Relaxed surfaces of FeNi5O6 (C2/m)

Miller indices refer to the conventional cell with roughly a = 5.1 Å, b = 8.9 Å, c = 5.1 Å, beta = 109.5°. A slab's termination, or an adsorbate's site, needn't be the most stable one. Unless it was free, the lattice is the bulk crystal's, which may come from another functional.

A (10-1) slab with OH added as an adsorbate (Fe8HNi40O49, net moment 1 μB), relaxed in r2SCAN+U with the first 24 atoms held:
98
Lattice="5.9372 0 0 0.2226 17.829 0 0 0 20.5937" pbc="T T F"
O 1.477 0.018 5.828
O 1.584 8.93 5.833
Fe 6.1 13.38 5.842
Ni 2.969 1.486 5.931
Ni 5.933 1.478 5.921
O 4.431 2.927 5.913
O 1.491 2.993 5.903
Ni 3.021 4.463 5.946
Fe 5.987 4.466 5.855
O 4.545 5.929 5.902
O 1.615 5.997 5.922
Ni 3.071 7.443 5.924
Ni 0.108 7.451 5.934
O 4.562 8.906 5.92
Ni 3.079 10.402 5.926
Ni 6.043 10.395 5.919
O 4.548 11.841 5.895
O 1.602 11.899 5.889
Ni 3.134 13.377 5.913
O 1.724 14.912 5.902
O 4.659 14.851 5.883
Ni 0.222 16.363 5.928
Ni 3.185 16.357 5.915
O 4.678 17.821 5.92
O 3.133 13.373 7.938
O 0.024 1.471 7.98
O 3.013 1.517 7.994
Ni 1.506 2.969 7.994
Ni 4.495 2.96 7.987
O 5.985 4.449 8.037
O 3.011 4.455 8.001
Ni 1.534 5.943 7.993
Ni 4.523 5.941 7.995
O 3.045 7.427 7.999
O 5.983 7.391 7.987
Fe 1.59 8.915 7.992
Ni 4.554 8.916 7.992
O 0.131 10.4 7.991
O 3.119 10.443 7.997
Ni 1.627 11.895 7.986
Ni 4.602 11.887 7.972
O 0.169 13.364 8.032
Ni 1.664 14.847 7.972
Ni 4.642 14.845 7.979
O 3.171 16.336 7.989
O 6.108 16.295 7.987
Fe 1.712 17.819 7.983
Ni 4.676 17.821 7.997
Ni 5.942 1.447 10.108
Ni 2.997 1.459 10.097
O 1.479 2.91 10.086
O 4.516 2.923 10.092
Fe 3.006 4.449 10.096
Ni 5.976 4.446 10.099
O 1.5 5.984 10.095
O 4.534 5.985 10.102
Ni 3.039 7.431 10.12
Ni 6 7.444 10.112
O 4.544 8.924 10.061
Ni 3.091 10.389 10.109
Ni 6.053 10.4 10.123
O 1.602 11.845 10.097
O 4.59 11.887 10.105
Ni 0.169 13.371 10.101
Fe 3.134 13.371 10.102
O 1.684 14.858 10.098
O 4.676 14.89 10.096
Ni 6.139 16.346 10.106
Ni 3.194 16.352 10.103
O 1.709 17.808 10.138
O 4.674 17.814 10.104
O 1.581 8.919 10.157
Ni 1.503 2.937 12.139
Ni 4.486 2.951 12.148
O 3.181 16.334 12.148
O 2.994 1.46 12.153
O 5.95 1.46 12.17
O 3.002 4.423 12.164
O 5.969 4.436 12.169
Ni 1.511 5.924 12.155
Ni 4.491 5.919 12.152
O 2.98 7.36 12.19
O 5.975 7.432 12.216
Ni 1.577 8.905 12.181
O 0.172 10.449 12.198
O 3.119 10.387 12.206
Ni 1.646 11.886 12.167
Ni 4.619 11.894 12.175
O 0.175 13.384 12.17
Ni 4.638 14.835 12.157
Ni 1.675 14.85 12.164
O 6.134 16.35 12.182
Ni 1.713 17.813 12.163
Fe 4.546 8.905 12.254
O 3.144 13.371 12.262
Fe 4.672 17.817 12.473
O 4.362 0.041 14.319
H 5.305 17.472 14.814

A (10-1) slab with O added as an adsorbate (Fe8Ni40O49, net moment 2 μB), relaxed in r2SCAN+U with the first 24 atoms held:
97
Lattice="5.9372 0 0 0.2226 17.829 0 0 0 20.5937" pbc="T T F"
O 1.477 0.018 5.828
O 1.584 8.93 5.833
Fe 6.1 13.38 5.842
Ni 2.969 1.486 5.931
Ni 5.933 1.478 5.921
O 4.431 2.927 5.913
O 1.491 2.993 5.903
Ni 3.021 4.463 5.946
Fe 5.987 4.466 5.855
O 4.545 5.929 5.902
O 1.615 5.997 5.922
Ni 3.071 7.443 5.924
Ni 0.108 7.451 5.934
O 4.562 8.906 5.92
Ni 3.079 10.402 5.926
Ni 6.043 10.395 5.919
O 4.548 11.841 5.895
O 1.602 11.899 5.889
Ni 3.134 13.377 5.913
O 1.724 14.912 5.902
O 4.659 14.851 5.883
Ni 0.222 16.363 5.928
Ni 3.185 16.357 5.915
O 4.678 17.821 5.92
O 3.129 13.371 7.938
O 0.028 1.473 7.983
O 3.012 1.519 7.998
Ni 1.509 2.969 7.995
Ni 4.498 2.959 7.989
O 5.989 4.45 8.035
O 3.014 4.456 8
Ni 1.536 5.943 7.991
Ni 4.524 5.937 7.993
O 3.056 7.437 7.999
O 5.977 7.397 7.984
Fe 1.591 8.915 7.988
Ni 4.554 8.916 7.998
O 3.126 10.436 7.994
O 6.058 10.391 7.991
Ni 1.624 11.896 7.985
Ni 4.6 11.89 7.971
O 6.102 13.363 8.029
Ni 1.661 14.846 7.973
Ni 4.638 14.847 7.981
O 3.166 16.333 7.992
O 6.109 16.293 7.988
Fe 1.712 17.818 7.989
Ni 4.675 17.82 7.991
Ni 0.024 1.462 10.121
Ni 2.998 1.468 10.106
O 1.496 2.916 10.087
O 4.525 2.92 10.097
Fe 3.018 4.452 10.098
Ni 5.986 4.452 10.099
O 1.51 5.982 10.085
O 4.539 5.982 10.092
Ni 3.042 7.431 10.116
Ni 6.005 7.444 10.097
O 1.581 8.918 10.14
Ni 3.085 10.391 10.095
Ni 6.051 10.4 10.118
O 1.593 11.846 10.087
O 4.585 11.891 10.095
Fe 3.124 13.367 10.105
Ni 6.094 13.368 10.101
O 1.67 14.851 10.097
O 4.664 14.892 10.101
Ni 3.177 16.341 10.12
Ni 6.137 16.339 10.112
O 4.673 17.816 10.058
O 4.546 8.924 10.183
O 1.711 17.811 10.154
Ni 1.524 5.93 12.149
Ni 4.504 5.937 12.15
O 5.965 7.458 12.147
O 3.128 10.362 12.136
O 0.074 1.518 12.203
O 3.016 1.467 12.201
Ni 1.529 2.956 12.151
Ni 4.516 2.962 12.152
O 3.023 4.439 12.166
O 5.985 4.467 12.166
O 2.993 7.374 12.161
Ni 1.578 8.904 12.172
O 0.161 10.435 12.167
Ni 1.635 11.881 12.166
Ni 4.608 11.878 12.173
O 6.091 13.366 12.17
Ni 1.648 14.832 12.178
Ni 4.612 14.824 12.165
O 3.114 16.274 12.189
O 6.114 16.336 12.206
Ni 1.707 17.809 12.18
Fe 4.546 8.911 12.313
O 3.126 13.336 12.257
Fe 4.676 17.809 12.251
O 4.56 8.933 14.033

A (10-1) slab with O added as an adsorbate (Fe8Ni40O49), relaxed in r2SCAN+U with the first 24 atoms held:
97
Lattice="5.9372 0 0 0.2226 17.829 0 0 0 20.5937" pbc="T T F"
O 1.477 0.018 5.828
O 1.584 8.93 5.833
Fe 6.1 13.38 5.842
Ni 2.969 1.486 5.931
Ni 5.933 1.478 5.921
O 4.431 2.927 5.913
O 1.491 2.993 5.903
Ni 3.021 4.463 5.946
Fe 5.987 4.466 5.855
O 4.545 5.929 5.902
O 1.615 5.997 5.922
Ni 3.071 7.443 5.924
Ni 0.108 7.451 5.934
O 4.562 8.906 5.92
Ni 3.079 10.402 5.926
Ni 6.043 10.395 5.919
O 4.548 11.841 5.895
O 1.602 11.899 5.889
Ni 3.134 13.377 5.913
O 1.724 14.912 5.902
O 4.659 14.851 5.883
Ni 0.222 16.363 5.928
Ni 3.185 16.357 5.915
O 4.678 17.821 5.92
O 3.132 13.373 7.935
O 0.023 1.474 7.985
O 3.016 1.522 8.002
Ni 1.505 2.965 7.994
Ni 4.498 2.958 7.998
O 3.018 4.452 7.998
O 5.979 4.45 8.046
Ni 1.534 5.947 7.996
Ni 4.523 5.941 8.009
O 3.05 7.424 8.004
O 5.979 7.39 7.991
Fe 1.595 8.913 7.992
Ni 4.552 8.919 7.99
O 0.131 10.399 7.986
O 3.118 10.444 7.992
Ni 1.625 11.897 7.982
Ni 4.6 11.888 7.968
O 6.102 13.363 8.027
Ni 1.661 14.845 7.969
Ni 4.639 14.846 7.977
O 3.166 16.333 7.988
O 6.11 16.294 7.985
Fe 1.715 17.82 7.988
Ni 4.673 17.818 7.988
Ni 5.951 1.449 10.109
Ni 3.005 1.468 10.125
O 1.492 2.898 10.073
Fe 3.014 4.456 10.066
Ni 5.986 4.454 10.116
O 1.508 6.008 10.089
Ni 3.052 7.435 10.146
Ni 5.998 7.462 10.101
O 1.587 8.931 10.15
O 4.546 8.935 10.057
Ni 3.089 10.399 10.098
Ni 6.053 10.407 10.118
O 1.597 11.849 10.088
O 4.585 11.889 10.095
Fe 3.126 13.369 10.099
Ni 6.098 13.369 10.095
O 1.672 14.848 10.091
O 4.666 14.889 10.093
Ni 3.179 16.333 10.11
Ni 6.138 16.333 10.105
O 1.714 17.8 10.143
O 4.674 17.81 10.054
O 4.507 2.938 10.162
O 4.526 5.975 10.175
Ni 1.474 2.847 12.144
O 0.114 4.456 12.134
O 2.555 4.45 12.135
O 0.085 1.414 12.19
O 3.026 1.432 12.218
Ni 1.463 6.051 12.16
O 3.007 7.407 12.213
O 6.003 7.537 12.212
Ni 1.599 8.956 12.18
O 3.113 10.416 12.202
O 0.17 10.472 12.194
Ni 1.638 11.897 12.163
Ni 4.613 11.902 12.171
O 6.093 13.374 12.167
Ni 1.648 14.822 12.172
Ni 4.615 14.818 12.159
O 3.115 16.251 12.185
O 6.112 16.313 12.203
Ni 1.721 17.76 12.173
Fe 4.66 17.773 12.249
Ni 4.667 2.903 12.273
Ni 4.656 6.002 12.277
Fe 4.537 8.956 12.254
O 3.134 13.351 12.261
O 3.712 4.444 13.006

A (10-1) slab with O added as an adsorbate (Fe8Ni40O49, net moment 2 μB), relaxed in r2SCAN+U with the first 24 atoms held:
97
Lattice="5.9372 0 0 0.2226 17.829 0 0 0 20.5937" pbc="T T F"
O 1.477 0.018 5.828
O 1.584 8.93 5.833
Fe 6.1 13.38 5.842
Ni 2.969 1.486 5.931
Ni 5.933 1.478 5.921
O 4.431 2.927 5.913
O 1.491 2.993 5.903
Ni 3.021 4.463 5.946
Fe 5.987 4.466 5.855
O 4.545 5.929 5.902
O 1.615 5.997 5.922
Ni 3.071 7.443 5.924
Ni 0.108 7.451 5.934
O 4.562 8.906 5.92
Ni 3.079 10.402 5.926
Ni 6.043 10.395 5.919
O 4.548 11.841 5.895
O 1.602 11.899 5.889
Ni 3.134 13.377 5.913
O 1.724 14.912 5.902
O 4.659 14.851 5.883
Ni 0.222 16.363 5.928
Ni 3.185 16.357 5.915
O 4.678 17.821 5.92
O 3.125 13.373 7.94
O 0.03 1.473 7.987
O 3.015 1.52 8.001
Ni 1.513 2.971 7.996
Ni 4.501 2.961 7.991
O 0.058 4.451 8.04
O 3.017 4.455 8.002
Ni 1.541 5.946 7.993
Ni 4.529 5.939 7.992
O 3.051 7.428 7.991
O 5.985 7.392 7.98
Fe 1.59 8.916 7.984
Ni 4.553 8.917 7.992
O 3.116 10.442 7.989
O 6.062 10.401 7.984
Ni 1.62 11.894 7.987
Ni 4.595 11.888 7.969
O 6.1 13.362 8.034
Ni 1.657 14.844 7.975
Ni 4.635 14.846 7.984
O 3.164 16.334 7.995
O 6.106 16.292 7.992
Fe 1.712 17.819 7.991
Ni 4.675 17.82 7.993
Ni 0.028 1.467 10.124
Ni 3.003 1.471 10.109
O 1.505 2.923 10.092
O 4.532 2.928 10.104
Ni 0.061 4.463 10.102
Fe 3.028 4.463 10.1
O 1.526 6.001 10.108
O 4.552 5.983 10.09
Ni 3.063 7.452 10.099
Ni 6.006 7.458 10.096
O 1.579 8.92 10.132
O 4.541 8.921 10.102
Ni 3.082 10.378 10.094
Ni 6.026 10.378 10.103
O 1.573 11.829 10.115
O 4.571 11.888 10.092
Fe 3.111 13.358 10.105
Ni 6.083 13.357 10.105
O 1.661 14.845 10.103
O 4.657 14.886 10.108
Ni 3.172 16.337 10.123
Ni 6.132 16.336 10.114
O 4.673 17.816 10.063
O 1.71 17.811 10.159
Ni 1.549 5.951 12.15
Ni 4.535 5.968 12.15
O 3.106 7.478 12.133
O 5.969 7.487 12.143
O 3.121 10.337 12.131
O 5.976 10.328 12.142
O 0.082 1.528 12.206
O 3.027 1.476 12.205
Ni 1.54 2.967 12.155
Ni 4.527 2.977 12.154
O 0.071 4.486 12.171
O 3.029 4.478 12.173
Ni 1.578 8.907 12.167
Ni 1.609 11.864 12.169
Ni 4.572 11.85 12.172
O 6.08 13.333 12.178
Ni 1.635 14.823 12.181
Ni 4.598 14.81 12.167
O 3.106 16.265 12.192
O 6.103 16.33 12.211
Ni 1.706 17.81 12.183
O 3.098 13.318 12.26
Fe 4.676 17.81 12.253
Fe 4.546 8.911 12.384
O 4.534 8.911 13.986

A (10-1) slab with O added as an adsorbate (Fe8Ni40O49), relaxed in r2SCAN+U with the first 24 atoms held:
97
Lattice="5.9372 0 0 0.2226 17.829 0 0 0 20.5937" pbc="T T F"
O 1.477 0.018 5.828
O 1.584 8.93 5.833
Fe 6.1 13.38 5.842
Ni 2.969 1.486 5.931
Ni 5.933 1.478 5.921
O 4.431 2.927 5.913
O 1.491 2.993 5.903
Ni 3.021 4.463 5.946
Fe 5.987 4.466 5.855
O 4.545 5.929 5.902
O 1.615 5.997 5.922
Ni 3.071 7.443 5.924
Ni 0.108 7.451 5.934
O 4.562 8.906 5.92
Ni 3.079 10.402 5.926
Ni 6.043 10.395 5.919
O 4.548 11.841 5.895
O 1.602 11.899 5.889
Ni 3.134 13.377 5.913
O 1.724 14.912 5.902
O 4.659 14.851 5.883
Ni 0.222 16.363 5.928
Ni 3.185 16.357 5.915
O 4.678 17.821 5.92
O 3.126 13.371 7.939
O 0.03 1.473 7.984
O 3.014 1.52 7.998
Ni 1.513 2.97 7.995
Ni 4.501 2.96 7.989
O 0.057 4.45 8.036
O 3.018 4.456 8
Ni 1.54 5.944 7.991
Ni 4.529 5.938 7.993
O 3.055 7.434 7.995
O 5.981 7.397 7.984
Fe 1.59 8.915 7.988
Ni 4.554 8.916 7.999
O 3.121 10.437 7.993
O 6.059 10.395 7.988
Ni 1.62 11.895 7.986
Ni 4.595 11.889 7.97
O 6.099 13.363 8.03
Ni 1.658 14.845 7.973
Ni 4.635 14.847 7.982
O 3.164 16.334 7.993
O 6.107 16.293 7.989
Fe 1.712 17.819 7.989
Ni 4.675 17.821 7.991
Ni 0.028 1.464 10.121
Ni 3.002 1.469 10.107
O 1.504 2.919 10.088
O 4.531 2.923 10.099
Ni 0.059 4.456 10.1
Fe 3.027 4.456 10.098
O 1.524 5.988 10.09
O 4.55 5.981 10.092
Ni 3.057 7.441 10.105
Ni 6.01 7.449 10.101
O 1.58 8.919 10.139
Ni 3.08 10.386 10.1
Ni 6.035 10.389 10.109
O 1.578 11.84 10.094
O 4.573 11.89 10.094
Fe 3.113 13.365 10.104
Ni 6.085 13.364 10.101
O 1.663 14.849 10.099
O 4.657 14.89 10.103
Ni 3.173 16.34 10.121
Ni 6.133 16.338 10.112
O 4.673 17.816 10.059
O 4.543 8.922 10.157
O 1.71 17.811 10.155
Ni 1.55 5.944 12.146
Ni 4.533 5.943 12.149
O 3.054 7.419 12.144
O 3.091 10.379 12.141
O 0.082 1.522 12.203
O 3.025 1.47 12.202
Ni 1.54 2.961 12.153
Ni 4.527 2.967 12.153
O 0.065 4.469 12.166
O 3.035 4.456 12.169
O 6.005 7.442 12.153
Ni 1.58 8.904 12.17
O 6.034 10.388 12.153
Ni 1.609 11.87 12.163
Ni 4.578 11.875 12.171
O 6.077 13.352 12.172
Ni 1.636 14.829 12.179
Ni 4.6 14.82 12.165
O 3.106 16.271 12.189
O 6.105 16.335 12.208
Ni 1.707 17.81 12.18
O 3.108 13.337 12.255
Fe 4.676 17.811 12.252
Fe 4.548 8.914 12.414
O 4.54 8.918 14.038

A (10-1) slab with O2H added as an adsorbate (Fe8HNi40O50, net moment 1 μB), relaxed in r2SCAN+U with the first 24 atoms held:
99
Lattice="5.9372 0 0 0.2226 17.829 0 0 0 20.5937" pbc="T T F"
O 1.477 0.018 5.828
O 1.584 8.93 5.833
Fe 6.1 13.38 5.842
Ni 2.969 1.486 5.931
Ni 5.933 1.478 5.921
O 4.431 2.927 5.913
O 1.491 2.993 5.903
Ni 3.021 4.463 5.946
Fe 5.987 4.466 5.855
O 4.545 5.929 5.902
O 1.615 5.997 5.922
Ni 3.071 7.443 5.924
Ni 0.108 7.451 5.934
O 4.562 8.906 5.92
Ni 3.079 10.402 5.926
Ni 6.043 10.395 5.919
O 4.548 11.841 5.895
O 1.602 11.899 5.889
Ni 3.134 13.377 5.913
O 1.724 14.912 5.902
O 4.659 14.851 5.883
Ni 0.222 16.363 5.928
Ni 3.185 16.357 5.915
O 4.678 17.821 5.92
O 3.127 13.372 7.934
O 0.03 1.472 7.984
O 3.014 1.519 7.998
Ni 1.513 2.97 7.994
Ni 4.501 2.96 7.989
O 0.057 4.451 8.037
O 3.018 4.454 7.997
Ni 1.543 5.945 7.99
Ni 4.526 5.939 7.992
O 3.053 7.434 8.002
O 5.983 7.397 7.98
Fe 1.596 8.916 7.998
Ni 4.552 8.917 7.999
O 3.12 10.439 8.001
O 6.063 10.395 7.985
Ni 1.624 11.895 7.985
Ni 4.594 11.887 7.97
O 6.099 13.361 8.032
Ni 1.658 14.844 7.973
Ni 4.635 14.846 7.98
O 3.164 16.333 7.992
O 6.107 16.293 7.989
Fe 1.712 17.818 7.988
Ni 4.675 17.82 7.99
Ni 0.028 1.463 10.12
Ni 3.002 1.468 10.105
O 1.504 2.917 10.087
O 4.532 2.92 10.098
Ni 0.059 4.456 10.097
Fe 3.027 4.453 10.096
O 1.534 5.989 10.087
O 4.54 5.981 10.085
Ni 3.055 7.449 10.128
Ni 6.017 7.444 10.081
O 4.543 8.926 10.13
Ni 3.079 10.377 10.129
Ni 6.041 10.388 10.093
O 1.587 11.842 10.095
O 4.565 11.889 10.093
Fe 3.113 13.367 10.1
Ni 6.084 13.365 10.099
O 1.661 14.85 10.099
O 4.656 14.889 10.102
Ni 3.172 16.341 10.118
Ni 6.132 16.339 10.109
O 4.672 17.815 10.058
O 1.596 8.921 10.178
O 1.71 17.81 10.153
Ni 1.546 5.948 12.138
Ni 4.532 5.928 12.143
O 5.987 7.393 12.094
O 6.014 10.432 12.115
Ni 1.605 11.87 12.146
O 0.08 1.519 12.203
O 3.021 1.47 12.202
Ni 1.537 2.961 12.151
Ni 4.525 2.965 12.15
O 0.066 4.459 12.159
O 3.03 4.455 12.17
O 3.077 7.445 12.205
O 3.098 10.368 12.227
Ni 4.572 11.892 12.164
O 6.077 13.359 12.171
Ni 1.636 14.834 12.177
Ni 4.599 14.827 12.163
O 3.107 16.272 12.19
O 6.106 16.336 12.206
Ni 1.706 17.811 12.178
Ni 1.501 8.902 12.274
O 3.101 13.34 12.27
Fe 4.675 17.813 12.251
Fe 4.558 8.901 12.389
O 5.133 8.885 14.241
O 0.657 8.836 14.295
H 0.839 9.637 14.805

A (10-1) slab with O2H added as an adsorbate (Fe8HNi40O50, net moment 1 μB), relaxed in r2SCAN+U with the first 24 atoms held:
99
Lattice="5.9372 0 0 0.2226 17.829 0 0 0 20.5937" pbc="T T F"
O 1.477 0.018 5.828
O 1.584 8.93 5.833
Fe 6.1 13.38 5.842
Ni 2.969 1.486 5.931
Ni 5.933 1.478 5.921
O 4.431 2.927 5.913
O 1.491 2.993 5.903
Ni 3.021 4.463 5.946
Fe 5.987 4.466 5.855
O 4.545 5.929 5.902
O 1.615 5.997 5.922
Ni 3.071 7.443 5.924
Ni 0.108 7.451 5.934
O 4.562 8.906 5.92
Ni 3.079 10.402 5.926
Ni 6.043 10.395 5.919
O 4.548 11.841 5.895
O 1.602 11.899 5.889
Ni 3.134 13.377 5.913
O 1.724 14.912 5.902
O 4.659 14.851 5.883
Ni 0.222 16.363 5.928
Ni 3.185 16.357 5.915
O 4.678 17.821 5.92
O 3.133 13.374 7.937
O 0.022 1.467 7.988
O 3.014 1.513 7.991
Ni 1.503 2.969 7.993
Ni 4.497 2.96 7.987
O 3.01 4.453 8
O 5.986 4.451 8.033
Ni 1.534 5.943 7.992
Ni 4.523 5.941 7.994
O 3.045 7.428 7.998
O 5.983 7.391 7.986
Fe 1.59 8.915 7.991
Ni 4.554 8.917 7.991
O 0.131 10.4 7.99
O 3.119 10.443 7.996
Ni 1.628 11.895 7.985
Ni 4.602 11.886 7.971
O 0.169 13.362 8.028
Ni 1.661 14.847 7.97
Ni 4.643 14.846 7.979
O 3.171 16.341 7.988
O 6.106 16.299 7.992
Fe 1.708 17.82 7.995
Ni 4.677 17.82 7.998
Ni 5.946 1.445 10.13
Ni 2.985 1.468 10.08
O 1.469 2.915 10.084
O 4.524 2.927 10.083
Fe 3.006 4.45 10.094
Ni 5.976 4.45 10.097
O 1.501 5.986 10.093
O 4.534 5.987 10.101
Ni 3.039 7.432 10.119
Ni 6 7.445 10.111
O 4.545 8.924 10.06
Ni 3.091 10.388 10.108
Ni 6.054 10.399 10.122
O 1.604 11.843 10.095
O 4.59 11.885 10.104
Ni 0.17 13.366 10.097
Fe 3.136 13.369 10.1
O 1.678 14.851 10.091
O 4.683 14.887 10.088
Ni 0.209 16.348 10.124
Ni 3.182 16.344 10.089
O 4.672 17.813 10.134
O 1.582 8.919 10.156
O 1.694 17.806 10.174
O 3.011 1.509 12.088
Ni 1.503 2.941 12.138
Ni 4.486 2.962 12.141
O 3.197 16.29 12.102
O 5.93 1.449 12.22
O 2.999 4.434 12.16
O 5.972 4.439 12.17
Ni 1.512 5.927 12.153
Ni 4.492 5.922 12.151
O 2.981 7.363 12.189
O 5.976 7.434 12.216
Ni 1.578 8.905 12.18
O 0.173 10.447 12.198
O 3.12 10.385 12.206
Ni 1.648 11.883 12.166
Ni 4.621 11.89 12.173
O 0.18 13.38 12.169
Ni 1.677 14.845 12.153
Ni 4.644 14.828 12.152
O 6.125 16.357 12.219
Fe 4.547 8.904 12.253
O 3.144 13.362 12.26
Ni 1.782 17.823 12.268
Fe 4.67 17.816 12.379
O 4.103 17.821 14.231
O 2.425 0.095 14.303
H 2.451 17.15 14.847

A (10-1) slab with OH added as an adsorbate (Fe8HNi40O49, net moment 3 μB), relaxed in r2SCAN+U with the first 24 atoms held:
98
Lattice="5.9372 0 0 0.2226 17.829 0 0 0 20.5937" pbc="T T F"
O 1.477 0.018 5.828
O 1.584 8.93 5.833
Fe 6.1 13.38 5.842
Ni 2.969 1.486 5.931
Ni 5.933 1.478 5.921
O 4.431 2.927 5.913
O 1.491 2.993 5.903
Ni 3.021 4.463 5.946
Fe 5.987 4.466 5.855
O 4.545 5.929 5.902
O 1.615 5.997 5.922
Ni 3.071 7.443 5.924
Ni 0.108 7.451 5.934
O 4.562 8.906 5.92
Ni 3.079 10.402 5.926
Ni 6.043 10.395 5.919
O 4.548 11.841 5.895
O 1.602 11.899 5.889
Ni 3.134 13.377 5.913
O 1.724 14.912 5.902
O 4.659 14.851 5.883
Ni 0.222 16.363 5.928
Ni 3.185 16.357 5.915
O 4.678 17.821 5.92
O 3.124 13.375 7.936
O 0.051 1.483 7.991
O 3.025 1.521 7.994
Ni 1.53 2.972 7.987
Ni 4.513 2.958 7.975
O 0.067 4.452 8.037
O 3.024 4.456 8.04
Ni 1.54 5.941 7.997
Ni 4.52 5.939 7.993
O 3.03 7.415 8.002
O 5.981 7.37 8.012
Fe 1.573 8.913 7.998
Ni 4.535 8.917 7.988
O 3.096 10.442 7.986
O 6.05 10.396 7.984
Ni 1.609 11.895 7.985
Ni 4.585 11.885 7.972
O 6.092 13.365 8.028
Ni 1.66 14.843 7.972
Ni 4.637 14.846 7.98
O 3.175 16.338 7.989
O 6.115 16.297 7.984
Fe 1.726 17.813 7.984
Ni 4.688 17.82 7.987
O 4.491 0.004 10.049
O 4.525 2.956 10.05
O 4.48 8.931 10.02
Ni 0.07 1.472 10.112
Ni 3.038 1.452 10.108
O 1.61 2.979 10.088
Ni 0.076 4.452 10.102
O 4.472 5.917 10.105
Ni 3.005 7.446 10.147
Ni 5.946 7.454 10.144
Ni 3.035 10.391 10.103
Ni 6.004 10.4 10.128
O 1.563 11.847 10.083
O 4.55 11.889 10.093
Fe 3.108 13.368 10.104
Ni 6.08 13.37 10.099
O 1.671 14.86 10.089
O 4.665 14.901 10.093
Ni 0.213 16.34 10.107
Ni 3.19 16.341 10.115
O 1.736 17.826 10.14
Fe 3.046 4.459 10.181
O 1.571 5.903 10.159
O 1.518 8.902 10.155
O 3.281 4.259 12.103
O 0.15 4.454 12.098
O 5.72 7.607 12.143
O 3.075 1.418 12.19
O 0.174 1.513 12.169
Ni 4.658 2.898 12.158
Ni 1.636 2.984 12.202
Ni 1.52 5.905 12.232
Ni 4.543 5.94 12.222
O 2.863 7.322 12.169
Ni 1.428 8.859 12.195
O 3.02 10.412 12.195
O 6.047 10.486 12.186
Ni 1.587 11.887 12.166
Ni 4.569 11.902 12.173
O 6.073 13.389 12.162
Ni 1.647 14.833 12.174
Ni 4.608 14.827 12.161
O 3.127 16.268 12.177
O 6.131 16.343 12.198
Ni 1.755 17.803 12.176
Fe 4.386 8.982 12.283
O 3.114 13.36 12.256
Fe 4.715 17.793 12.255
O 1.426 5.829 14.02
H 2.078 6.448 14.369

A (10-1) slab with OH added as an adsorbate (Fe8HNi40O49, net moment 1 μB), relaxed in r2SCAN+U with the first 24 atoms held:
98
Lattice="5.9372 0 0 0.2226 17.829 0 0 0 20.5937" pbc="T T F"
O 1.477 0.018 5.828
O 1.584 8.93 5.833
Fe 6.1 13.38 5.842
Ni 2.969 1.486 5.931
Ni 5.933 1.478 5.921
O 4.431 2.927 5.913
O 1.491 2.993 5.903
Ni 3.021 4.463 5.946
Fe 5.987 4.466 5.855
O 4.545 5.929 5.902
O 1.615 5.997 5.922
Ni 3.071 7.443 5.924
Ni 0.108 7.451 5.934
O 4.562 8.906 5.92
Ni 3.079 10.402 5.926
Ni 6.043 10.395 5.919
O 4.548 11.841 5.895
O 1.602 11.899 5.889
Ni 3.134 13.377 5.913
O 1.724 14.912 5.902
O 4.659 14.851 5.883
Ni 0.222 16.363 5.928
Ni 3.185 16.357 5.915
O 4.678 17.821 5.92
O 3.13 13.374 7.941
O 0.031 1.484 7.997
O 3.007 1.522 7.996
Ni 1.508 2.971 7.983
Ni 4.496 2.959 7.977
O 3.019 4.449 8.025
O 5.985 4.444 8.033
Ni 1.539 5.944 7.983
Ni 4.522 5.941 7.985
O 3.048 7.424 7.995
O 5.982 7.378 8.002
Fe 1.592 8.911 7.993
Ni 4.555 8.913 7.994
O 0.13 10.395 7.988
O 3.118 10.44 7.995
Ni 1.623 11.893 7.988
Ni 4.599 11.884 7.974
O 6.101 13.365 8.032
Ni 1.66 14.845 7.975
Ni 4.638 14.847 7.984
O 3.166 16.34 7.993
O 6.108 16.3 7.988
Fe 1.712 17.817 7.987
Ni 4.674 17.823 7.991
O 1.48 0.007 10.149
O 4.457 0.013 10.055
Ni 0.02 1.487 10.121
Ni 2.992 1.464 10.113
O 1.558 2.986 10.089
O 4.456 2.981 10.07
Fe 2.986 4.486 10.132
Ni 5.983 4.46 10.1
O 1.571 5.916 10.059
O 4.472 5.915 10.094
Ni 3.037 7.437 10.144
Ni 6.016 7.416 10.125
O 4.548 8.902 10.05
Ni 3.088 10.381 10.107
Ni 6.048 10.388 10.126
O 1.593 11.838 10.09
O 4.583 11.881 10.097
Fe 3.123 13.367 10.108
Ni 6.095 13.368 10.102
O 1.67 14.862 10.094
O 4.663 14.904 10.098
Ni 3.174 16.349 10.119
Ni 6.135 16.348 10.113
O 1.571 8.9 10.153
O 3.059 4.407 12.082
O 5.931 4.418 12.098
O 0.077 1.529 12.171
O 3.005 1.468 12.198
Ni 1.51 3.007 12.217
Ni 4.516 2.955 12.158
Ni 4.526 5.934 12.205
O 3.022 7.386 12.184
O 5.965 7.448 12.16
Ni 1.576 8.886 12.191
O 0.166 10.443 12.193
O 3.106 10.389 12.193
Ni 1.633 11.875 12.166
Ni 4.608 11.883 12.173
O 3.13 13.353 12.249
O 6.089 13.377 12.165
Ni 1.645 14.838 12.175
Ni 4.61 14.831 12.162
O 3.109 16.285 12.182
O 6.109 16.351 12.202
Ni 1.704 17.823 12.182
Fe 4.541 8.904 12.271
Fe 4.668 17.815 12.26
Ni 1.513 5.936 12.491
O 1.355 5.514 14.32
H 2.036 5.882 14.887
